Relaxed point defects in Ir2ZnSe4 (Fd-3m)

Each is one defect in a periodic cell, named by the atoms that it adds and removes. Nearby atoms may have rearranged, and its site needn't be the most stable one. Unless it was free, the lattice is the bulk crystal's, which may come from another functional.

One interstitial H atom (HIr16Se32Zn8, charge +1), loosely relaxed in r2SCAN:
57
Lattice="0 10.5002 0 -10.5002 0 0 0 0 10.5002" pbc="T T T"
Se -8.018 0.112 0.118
Se -10.351 2.488 0.121
Se -2.772 5.376 0.123
Se -5.119 7.724 0.119
Zn -3.935 1.272 1.272
Zn -9.172 6.58 1.26
Se -7.849 2.427 2.427
Se -10.372 0.126 2.489
Se -5.118 5.378 2.47
Se -2.776 7.723 2.47
Ir -10.47 2.646 2.632
Ir -2.641 5.238 2.613
Ir -5.255 7.859 2.61
Ir -7.877 10.466 2.616
Se -0.172 5.175 2.749
Se -5.383 10.344 2.747
Se -2.472 2.749 2.759
Se -7.739 7.995 2.753
H -9.179 3.438 3.109
Zn -1.333 9.168 3.937
Zn -6.477 3.989 3.998
Se -0.152 2.754 5.14
Se -2.509 5.101 5.11
Se -5.397 7.998 5.101
Se -7.739 10.337 5.106
Ir -2.627 2.608 5.245
Ir -0.026 5.249 5.246
Ir -7.884 7.857 5.24
Ir -5.256 10.483 5.237
Se -2.77 0.121 5.375
Se -5.106 2.466 5.381
Se -8.03 5.374 5.373
Se -10.371 7.731 5.383
Zn -9.184 1.274 6.573
Zn -3.946 6.563 6.564
Se -5.12 0.115 7.729
Se -2.771 2.468 7.728
Se -10.376 5.373 7.733
Se -8.02 7.72 7.725
Ir -5.252 2.609 7.858
Ir -7.886 5.233 7.858
Ir -0.005 7.863 7.869
Ir -2.629 10.485 7.86
Se -7.739 2.748 7.994
Se -5.393 5.101 7.991
Se -2.491 8.001 8.002
Se -0.141 10.35 8.007
Zn -1.329 3.928 9.17
Zn -6.57 9.167 9.165
Se -5.377 2.751 10.339
Se -7.737 5.095 10.341
Se -2.488 10.342 10.344
Se -0.147 8.013 10.352
Ir -7.862 2.605 10.471
Ir -5.255 5.238 10.48
Ir -2.633 7.86 10.486
Ir -0.006 10.499 10.497

One interstitial H atom (HIr16Se32Zn8, atomic moments summing to 0.8 μB), loosely relaxed in r2SCAN:
57
Lattice="0 10.5002 0 -10.5002 0 0 0 0 10.5002" pbc="T T T"
Ir -10.488 0.006 0.004
Se -8.002 0.119 0.117
Se -2.765 5.391 0.132
Se -5.122 7.734 0.123
Se -10.332 2.495 0.169
Zn -3.987 1.316 1.305
Zn -9.222 6.541 1.302
Se -7.505 2.403 2.409
Se -10.341 0.167 2.498
Se -5.129 5.401 2.474
Se -2.77 7.749 2.48
Ir -0.122 2.634 2.631
Ir -2.663 5.265 2.624
Ir -5.26 7.866 2.613
Ir -7.845 10.471 2.608
Se -0.192 5.121 2.75
Se -7.762 7.992 2.749
Se -2.631 2.778 2.765
Se -5.368 10.328 2.752
H -9.046 2.968 2.905
Zn -1.297 9.204 3.913
Zn -6.445 4.003 4.005
Se -0.201 2.761 5.108
Se -2.521 5.116 5.114
Se -5.399 7.998 5.102
Se -7.744 10.349 5.099
Ir -0.034 5.246 5.24
Ir -7.888 7.863 5.236
Ir -5.26 10.482 5.243
Ir -2.671 2.627 5.256
Se -2.773 0.137 5.383
Se -5.134 2.467 5.4
Se -8.039 5.376 5.37
Se -10.375 7.733 5.38
Zn -9.226 1.308 6.533
Zn -3.943 6.571 6.568
Se -5.123 0.125 7.736
Se -2.769 2.481 7.743
Se -10.384 5.381 7.733
Se -8.021 7.724 7.723
Ir -5.258 2.62 7.859
Ir -7.893 5.238 7.858
Ir -0.006 7.876 7.871
Ir -2.629 10.496 7.874
Se -7.763 2.752 7.989
Se -5.398 5.112 7.991
Se -2.491 8.013 8.01
Se -0.14 10.367 8.01
Zn -1.292 3.915 9.203
Zn -6.574 9.172 9.168
Se -5.367 2.763 10.314
Se -7.738 5.1 10.347
Se -0.149 8.017 10.359
Se -2.483 10.372 10.367
Ir -7.835 2.61 10.474
Ir -5.252 5.246 10.481
Ir -2.635 7.881 10.494
